Relaxed surfaces of K4CaUSi4O14 (P-4n2)

Miller indices refer to the conventional cell with roughly a = 9.4 Å, c = 8.3 Å. A slab's termination, or an adsorbate's site, needn't be the most stable one. Unless it was free, the lattice is the bulk crystal's, which may come from another functional.

A (100) slab (2 Ca, 8 K, 28 O, 8 Si and 2 U atoms), relaxed in r2SCAN with the first 18 atoms held:
48
Lattice="8.3339 0 0 0 9.3984 0 0 0 25.685" pbc="T T F"
O 4.109 2.16 10.99
O 0.151 2.169 11.302
Si 4.609 3.582 11.594
O 6.25 3.62 11.572
Si 7.891 3.598 11.61
K 2.083 6.166 11.959
K 6.25 6.685 12.479
O 8.183 8.589 12.662
O 4.225 8.901 12.653
O 4.016 3.89 13.023
O 0.058 4.202 13.032
K 2.083 1.986 13.206
K 6.25 1.466 13.726
Si 0.442 8.281 14.091
O 2.083 8.319 14.113
Si 3.724 8.297 14.075
O 4.318 6.868 14.383
O 8.276 6.859 14.695
K 1.856 7.083 7.563
O 0.182 5.275 8.002
O 3.842 5.603 8.097
K 2.049 3.717 8.845
Si 7.907 5.835 9.345
Si 4.641 5.86 9.417
O 6.255 5.833 9.47
O 0.136 7.29 9.774
O 4.204 7.348 10.08
O 2.378 0.064 10.328
O 6.044 0.092 10.512
U 4.212 0.014 10.556
O 0.061 4.769 10.577
O 4.107 4.778 10.581
Ca 0.035 9.334 10.647
Ca 4.202 4.634 15.038
O 4.228 0.07 15.108
O 8.273 0.078 15.104
U 0.045 4.713 15.129
O 1.877 4.792 15.173
O 6.545 4.764 15.357
O 0.037 2.648 15.605
O 4.303 2.591 15.911
O 2.088 1.134 16.215
Si 3.74 1.135 16.34
Si 0.474 1.161 16.268
K 6.216 8.416 16.84
O 8.009 0.904 17.588
O 4.349 0.575 17.683
K 6.023 2.384 18.122

A (100) slab with OH added as an adsorbate (2 Ca, 1 H, 8 K, 29 O, 8 Si and 2 U atoms, net moment 1 μB), relaxed in r2SCAN with the first 24 atoms held:
50
Lattice="8.3339 0 0 0 9.3984 0 0 0 25.685" pbc="T T F"
K 1.856 7.083 6.313
O 0.182 5.275 6.752
O 3.842 5.603 6.847
K 2.049 3.717 7.595
Si 7.907 5.835 8.095
O 6.255 5.833 8.22
Si 4.641 5.86 8.167
O 0.136 7.29 8.524
O 4.204 7.348 8.83
O 2.378 0.064 9.078
U 4.212 0.014 9.306
O 6.044 0.092 9.262
O 0.061 4.769 9.327
O 4.107 4.778 9.331
Ca 0.035 9.334 9.397
O 4.109 2.16 9.74
O 0.151 2.169 10.052
Si 4.609 3.582 10.344
O 6.25 3.62 10.322
Si 7.891 3.598 10.36
K 2.083 6.166 10.709
K 6.25 6.685 11.229
O 8.183 8.589 11.412
O 4.225 8.901 11.403
O 3.961 3.803 11.774
O 0.088 4.127 11.826
K 1.974 1.972 11.995
K 6.287 1.635 12.635
O 2.084 8.311 12.779
Si 0.448 8.305 12.855
Si 3.711 8.309 12.854
O 4.295 6.868 13.139
O 8.219 6.904 13.442
Ca 4.066 4.7 13.75
O 6.398 4.677 13.687
O 4.211 0.04 13.941
O 0.015 0.116 13.867
U 8.241 4.739 13.958
O 1.76 4.793 14.167
O 8.249 2.603 14.485
O 4.427 2.588 14.694
O 2.128 1.227 14.984
Si 3.741 1.18 15.043
Si 0.488 1.178 15.065
K 6.712 8.142 15.708
H 6.67 5.307 16.108
O 7.629 5.271 16.075
O 8.168 0.753 16.422
O 4.444 0.832 16.46
K 6.494 2.587 16.835

A (100) slab with OH added as an adsorbate (2 Ca, 1 H, 8 K, 29 O, 8 Si and 2 U atoms, net moment 1 μB), relaxed in r2SCAN with the first 24 atoms held:
50
Lattice="8.3339 0 0 0 9.3984 0 0 0 25.685" pbc="T T F"
K 1.856 7.083 6.313
O 0.182 5.275 6.752
O 3.842 5.603 6.847
K 2.049 3.717 7.595
Si 7.907 5.835 8.095
O 6.255 5.833 8.22
Si 4.641 5.86 8.167
O 0.136 7.29 8.524
O 4.204 7.348 8.83
O 2.378 0.064 9.078
U 4.212 0.014 9.306
O 6.044 0.092 9.262
O 0.061 4.769 9.327
O 4.107 4.778 9.331
Ca 0.035 9.334 9.397
O 4.109 2.16 9.74
O 0.151 2.169 10.052
Si 4.609 3.582 10.344
O 6.25 3.62 10.322
Si 7.891 3.598 10.36
K 2.083 6.166 10.709
K 6.25 6.685 11.229
O 8.183 8.589 11.412
O 4.225 8.901 11.403
O 3.973 3.803 11.778
O 0.07 4.129 11.831
K 1.971 1.985 12.019
K 6.288 1.606 12.626
O 2.082 8.303 12.779
Si 3.709 8.296 12.849
Si 0.445 8.293 12.853
O 4.299 6.855 13.118
O 8.223 6.883 13.424
Ca 4.106 4.694 13.759
O 6.426 4.655 13.824
O 8.332 0.085 13.88
O 4.208 0.01 13.951
U 8.283 4.73 13.968
O 1.805 4.802 14.14
O 8.308 2.587 14.46
O 4.372 2.561 14.675
O 2.111 1.137 15.043
Si 0.467 1.148 15.077
Si 3.725 1.144 15.055
K 6.628 8.096 15.696
O 7.851 5.257 16.112
O 8.086 0.768 16.416
O 4.452 0.816 16.464
K 6.444 2.728 16.68
H 0.297 5.395 16.659

A (100) slab (2 Ca, 8 K, 28 O, 8 Si and 2 U atoms), relaxed in r2SCAN with the first 24 atoms held:
48
Lattice="8.3339 0 0 0 9.3984 0 0 0 25.685" pbc="T T F"
K 1.856 7.083 6.313
O 0.182 5.275 6.752
O 3.842 5.603 6.847
K 2.049 3.717 7.595
Si 7.907 5.835 8.095
O 6.255 5.833 8.22
Si 4.641 5.86 8.167
O 0.136 7.29 8.524
O 4.204 7.348 8.83
O 2.378 0.064 9.078
U 4.212 0.014 9.306
O 6.044 0.092 9.262
O 0.061 4.769 9.327
O 4.107 4.778 9.331
Ca 0.035 9.334 9.397
O 4.109 2.16 9.74
O 0.151 2.169 10.052
Si 4.609 3.582 10.344
O 6.25 3.62 10.322
Si 7.891 3.598 10.36
K 2.083 6.166 10.709
K 6.25 6.685 11.229
O 8.183 8.589 11.412
O 4.225 8.901 11.403
O 4.022 3.833 11.793
O 8.316 4.168 11.858
K 2.077 1.961 12.083
K 6.173 1.614 12.611
O 2.089 8.296 12.79
Si 0.46 8.366 12.861
Si 3.724 8.368 12.887
O 4.366 6.959 13.248
O 8.245 6.958 13.523
O 0.018 0.234 13.804
Ca 4.19 4.691 13.793
O 4.155 0.203 13.858
U 0.028 4.796 13.913
O 1.862 4.874 13.883
O 6.529 4.833 14.143
O 0.027 2.754 14.525
O 4.294 2.679 14.742
Si 0.468 1.23 15.079
O 2.082 1.222 15.079
Si 3.732 1.221 15.156
K 6.187 8.4 15.537
O 7.973 0.842 16.346
O 4.38 0.604 16.452
K 6.064 2.4 16.923
